Relaxed surfaces of Zr6CN3 (R3)

Miller indices refer to the conventional cell with roughly a = 5.7 Å, c = 15.9 Å. A slab's termination, or an adsorbate's site, needn't be the most stable one. Unless it was free, the lattice is the bulk crystal's, which may come from another functional.

A (01-12) slab (2 C, 6 N and 12 Zr atoms), relaxed in r2SCAN with the first 10 atoms held:
20
Lattice="5.6752 0 0 0 6.2078 0 0 0 21.8971" pbc="T T F"
Zr 4.636 0.856 6.394
Zr 3.883 3.963 6.427
N 2.818 1.9 6.805
N 0.01 5 6.8
Zr 0.987 3.092 7.52
Zr 1.845 6.193 7.524
N 2.838 4.286 8.345
C 0 1.2 8.357
Zr 3.736 2.251 8.962
Zr 4.751 5.361 8.973
Zr 0.943 1.317 10.391
Zr 1.906 4.438 10.363
N 2.84 2.439 11.062
N 0.004 5.533 11.062
Zr 3.836 0.518 11.824
Zr 4.698 3.619 11.825
N 5.635 1.717 12.565
C 2.898 4.819 12.643
Zr 1.793 2.743 12.96
Zr 1.014 5.833 12.986

A (01-12) slab (2 C, 6 N and 12 Zr atoms), relaxed in r2SCAN with the first 10 atoms held:
20
Lattice="5.6752 0 0 0 6.2078 0 0 0 21.8971" pbc="T T F"
Zr 1.797 2.738 6.42
Zr 1.004 5.829 6.397
C 2.895 4.806 6.737
N 5.633 1.703 6.818
Zr 3.825 0.509 7.567
Zr 4.701 3.611 7.566
N 2.838 2.418 8.355
N 0 5.516 8.358
Zr 0.935 1.333 8.957
Zr 1.911 4.459 8.973
Zr 3.758 2.278 10.374
Zr 4.742 5.373 10.365
C 0.002 1.176 11.077
N 2.831 4.274 11.072
Zr 0.999 3.084 11.871
Zr 1.838 6.186 11.868
N 2.819 1.889 12.572
N 0.014 4.984 12.585
Zr 4.625 0.849 12.992
Zr 3.892 3.958 12.953

A (01-12) slab with H added as an adsorbate (2 C, 1 H, 6 N and 12 Zr atoms), relaxed in r2SCAN with the first 10 atoms held:
21
Lattice="5.6752 0 0 0 6.2078 0 0 0 21.8971" pbc="T T F"
Zr 1.797 2.738 6.42
Zr 1.004 5.829 6.397
C 2.895 4.806 6.737
N 5.633 1.703 6.818
Zr 3.825 0.509 7.567
Zr 4.701 3.611 7.566
N 2.838 2.418 8.355
N 0 5.516 8.358
Zr 0.935 1.333 8.957
Zr 1.911 4.459 8.973
Zr 3.761 2.265 10.375
Zr 4.743 5.37 10.373
C 0.026 1.183 11.076
N 2.831 4.262 11.068
Zr 1.022 3.087 11.898
Zr 1.867 6.191 11.867
N 2.835 1.885 12.59
N 0.003 4.999 12.555
Zr 3.9 3.913 12.943
Zr 4.669 0.8 12.986
H 5.439 2.586 13.645

A (01-12) slab with H added as an adsorbate (2 C, 1 H, 6 N and 12 Zr atoms), relaxed in r2SCAN with the first 10 atoms held:
21
Lattice="5.6752 0 0 0 6.2078 0 0 0 21.8971" pbc="T T F"
Zr 4.636 0.856 6.394
Zr 3.883 3.963 6.427
N 2.818 1.9 6.805
N 0.01 5 6.8
Zr 0.987 3.092 7.52
Zr 1.845 6.193 7.524
N 2.838 4.286 8.345
C 0 1.2 8.357
Zr 3.736 2.251 8.962
Zr 4.751 5.361 8.973
Zr 0.942 1.326 10.394
Zr 1.901 4.443 10.363
N 2.837 2.443 11.064
N 5.659 5.523 11.064
Zr 3.815 0.514 11.82
Zr 4.664 3.622 11.858
N 5.65 1.694 12.534
C 2.873 4.826 12.635
Zr 1.775 2.78 12.959
Zr 0.977 5.873 12.978
H 0.214 4.09 13.598

A (01-12) slab with OH added as an adsorbate (2 C, 1 H, 6 N, 1 O and 12 Zr atoms), relaxed in r2SCAN with the first 10 atoms held:
22
Lattice="5.6752 0 0 0 6.2078 0 0 0 21.8971" pbc="T T F"
Zr 1.797 2.738 6.42
Zr 1.004 5.829 6.397
C 2.895 4.806 6.737
N 5.633 1.703 6.818
Zr 3.825 0.509 7.567
Zr 4.701 3.611 7.566
N 2.838 2.418 8.355
N 0 5.516 8.358
Zr 0.935 1.333 8.957
Zr 1.911 4.459 8.973
Zr 3.761 2.269 10.38
Zr 4.751 5.365 10.366
C 0.026 1.195 11.081
N 2.839 4.262 11.072
Zr 1.044 3.088 11.897
Zr 1.872 6.175 11.854
N 0.007 5.026 12.533
N 2.839 1.871 12.591
Zr 4.69 0.788 12.997
Zr 3.927 3.901 12.959
O 5.456 2.578 14.002
H 0.379 2.827 14.713

A (01-12) slab with OH added as an adsorbate (2 C, 1 H, 6 N, 1 O and 12 Zr atoms), relaxed in r2SCAN with the first 10 atoms held:
22
Lattice="5.6752 0 0 0 6.2078 0 0 0 21.8971" pbc="T T F"
Zr 4.636 0.856 6.394
Zr 3.883 3.963 6.427
N 2.818 1.9 6.805
N 0.01 5 6.8
Zr 0.987 3.092 7.52
Zr 1.845 6.193 7.524
N 2.838 4.286 8.345
C 0 1.2 8.357
Zr 3.736 2.251 8.962
Zr 4.751 5.361 8.973
Zr 0.939 1.333 10.39
Zr 1.892 4.433 10.368
N 2.832 2.438 11.072
N 5.658 5.512 11.071
Zr 3.814 0.527 11.814
Zr 4.63 3.616 11.845
N 5.644 1.661 12.514
C 2.859 4.836 12.62
Zr 1.734 2.796 12.984
Zr 0.952 5.876 12.994
O 0.201 4.093 13.996
H 5.116 3.885 14.55

A (01-12) slab with N added as an adsorbate (2 C, 7 N and 12 Zr atoms), relaxed in r2SCAN with the first 10 atoms held:
21
Lattice="5.6752 0 0 0 6.2078 0 0 0 21.8971" pbc="T T F"
Zr 1.797 2.738 6.42
Zr 1.004 5.829 6.397
C 2.895 4.806 6.737
N 5.633 1.703 6.818
Zr 3.825 0.509 7.567
Zr 4.701 3.611 7.566
N 2.838 2.418 8.355
N 0 5.516 8.358
Zr 0.935 1.333 8.957
Zr 1.911 4.459 8.973
Zr 3.752 2.232 10.368
Zr 4.745 5.406 10.362
C 0.004 1.218 11.122
N 2.868 4.294 11.063
Zr 1.037 3.044 11.828
Zr 1.817 6.134 11.982
N 2.83 1.94 12.462
N 5.637 4.933 12.496
Zr 3.849 3.936 13.003
Zr 4.505 0.736 13.101
N 3.025 5.605 13.687

A (01-12) slab with N added as an adsorbate (2 C, 7 N and 12 Zr atoms), relaxed in r2SCAN with the first 10 atoms held:
21
Lattice="5.6752 0 0 0 6.2078 0 0 0 21.8971" pbc="T T F"
Zr 4.636 0.856 6.394
Zr 3.883 3.963 6.427
N 2.818 1.9 6.805
N 0.01 5 6.8
Zr 0.987 3.092 7.52
Zr 1.845 6.193 7.524
N 2.838 4.286 8.345
C 0 1.2 8.357
Zr 3.736 2.251 8.962
Zr 4.751 5.361 8.973
Zr 0.94 1.357 10.391
Zr 1.893 4.408 10.361
N 2.833 2.4 11.099
N 0.013 5.507 11.059
Zr 3.86 0.555 11.752
Zr 4.672 3.663 11.964
N 5.653 1.659 12.434
C 2.805 4.897 12.515
Zr 0.934 5.873 13.029
Zr 1.682 2.897 13.094
N 0.186 4.152 13.684
